Relaxed point defects in K8Sr8PbSn7HFBr2Cl36 (P1)

Each is one defect in a periodic cell, named by the atoms that it adds and removes. Nearby atoms may have rearranged, and its site needn't be the most stable one. Unless it was free, the lattice is the bulk crystal's, which may come from another functional.

One Sn vacancy (Br4Cl72F2H2K16Pb2Sn13Sr16), relaxed in r2SCAN:
127
Lattice="8.5808 -0.0954 12.5729 0.1902 0.1885 -25.1256 17.1873 15.9006 25.1373" pbc="T T T"
Sn 2.402 0.662 -18.928
K 4.555 4.031 -16.999
Cl 2.292 1.919 -16.101
Br 6.745 5.867 -15.435
F 4.97 2.581 -13.206
Cl 2.084 0.626 -12.683
H 5.727 2.748 -12.657
Cl 9.261 5.604 -11.42
K 4.456 0.507 -10.46
Sr 8.78 0.497 -10.459
Br 6.676 2.955 -10.512
Sr 8.741 4.507 -8.703
Cl 10.808 6.989 -8.669
Cl 8.375 1.529 -7.639
Cl 4.802 1.566 -7.433
Cl 10.675 3.967 -6.47
Cl 6.876 4.529 -6.441
Sn 10.974 8.633 -6.425
Sn 2.301 0.569 -6.338
Cl 12.723 6.952 -5.352
Cl 9.207 6.997 -5.176
K 4.414 3.906 -4.301
Sr 8.791 4.019 -4.27
K 13.167 11.964 -4.323
Cl 6.827 1.574 -4.116
Cl 2.178 1.763 -3.653
Cl 10.774 9.834 -3.633
Br 6.644 5.827 -2.997
Cl 10.701 5.506 -2.451
Sr 0.091 0.053 -2.29
Sr 8.759 8.049 -2.324
K 13.089 8.01 -2.288
K 4.48 0.194 -2.162
Cl 8.359 2.888 -1.402
Cl 13.481 10.994 -1.285
F 4.662 3.121 -1.153
Pb 10.658 3.623 -0.274
Cl 2.047 0.489 -0.1
Sn 5.798 4.525 -0.069
Cl 15.481 8.087 -0.079
Cl 10.732 8.398 -0.135
Sn 15.264 12.612 -0.145
Cl 9.13 5.41 1.11
Cl 17.849 13.568 1.195
Sr 17.429 8.361 2.041
K 13.168 8.678 1.985
K 4.312 0.333 2.14
Sr 8.709 0.304 2.142
Cl 15.452 10.982 2.131
Br 6.456 2.85 2.163
Cl 10.661 2.633 2.598
Cl 15.311 6.697 3.41
Cl 10.687 6.842 3.845
Sr 8.678 4.417 3.95
Sr 17.375 12.412 3.973
Cl 19.348 14.946 3.984
K 13.008 4.48 4.183
Cl 8.251 1.435 4.877
Cl 16.969 9.478 4.852
Cl 4.694 1.475 5.139
Cl 13.428 9.554 5.065
Cl 10.577 3.848 6.133
Cl 6.776 4.431 6.144
Sn 15.184 7.853 6.13
Sn 10.867 8.513 6.146
Cl 19.283 11.95 6.162
Cl 15.464 12.514 6.196
Cl 12.614 6.818 7.159
Cl 21.334 14.892 7.329
Cl 9.097 6.883 7.393
Cl 17.785 14.94 7.491
K 13.057 11.919 8.257
Cl 6.662 1.429 8.416
Sr 8.678 3.924 8.403
Cl 15.439 9.537 8.396
Sr 17.369 11.99 8.385
Cl 10.662 9.708 8.881
Cl 15.364 13.766 9.713
Cl 10.692 5.446 10.127
K 12.955 7.976 10.207
Sr 8.651 7.893 10.283
Cl 19.299 13.526 10.257
Sr 17.356 15.997 10.255
K 21.727 15.945 10.4
Cl 8.294 2.759 11.114
Cl 16.947 10.878 11.197
Cl 13.38 10.904 11.282
Pb 10.764 3.642 12.394
Cl 15.364 7.909 12.449
Cl 10.655 8.373 12.411
Sn 19.539 11.832 12.448
Sn 15.141 12.516 12.437
Cl 24.098 15.856 12.488
H 12.616 4.782 13.284
Cl 21.286 13.479 13.58
Cl 17.753 13.458 13.722
Sr 17.315 8.267 14.603
K 13.033 8.529 14.555
Cl 15.373 10.837 14.662
Cl 10.601 2.527 15.208
Cl 19.298 10.567 15.185
Cl 15.228 6.533 15.893
Cl 23.975 14.61 16.021
Sr 17.285 12.298 16.53
Cl 19.252 14.805 16.51
K 21.6 12.439 16.639
K 12.858 4.431 16.699
Cl 16.869 9.358 17.399
Cl 13.342 9.444 17.624
Sn 15.087 7.746 18.742
Cl 19.196 11.847 18.715
Sn 23.789 15.792 18.736
Cl 15.382 12.389 18.757
Cl 21.238 14.839 19.927
Cl 17.674 14.85 20.054
Cl 15.336 9.4 20.94
Sr 17.292 11.905 20.944
Cl 15.266 13.652 22.259
Cl 19.206 13.422 22.822
Cl 16.859 10.786 23.726
Sn 19.422 11.743 25.023
Cl 24.006 15.846 25.058
Cl 21.196 13.33 26.206
Cl 19.199 10.478 27.77
Cl 23.876 14.46 28.549
K 21.505 12.326 29.235
Sn 23.681 15.694 31.334
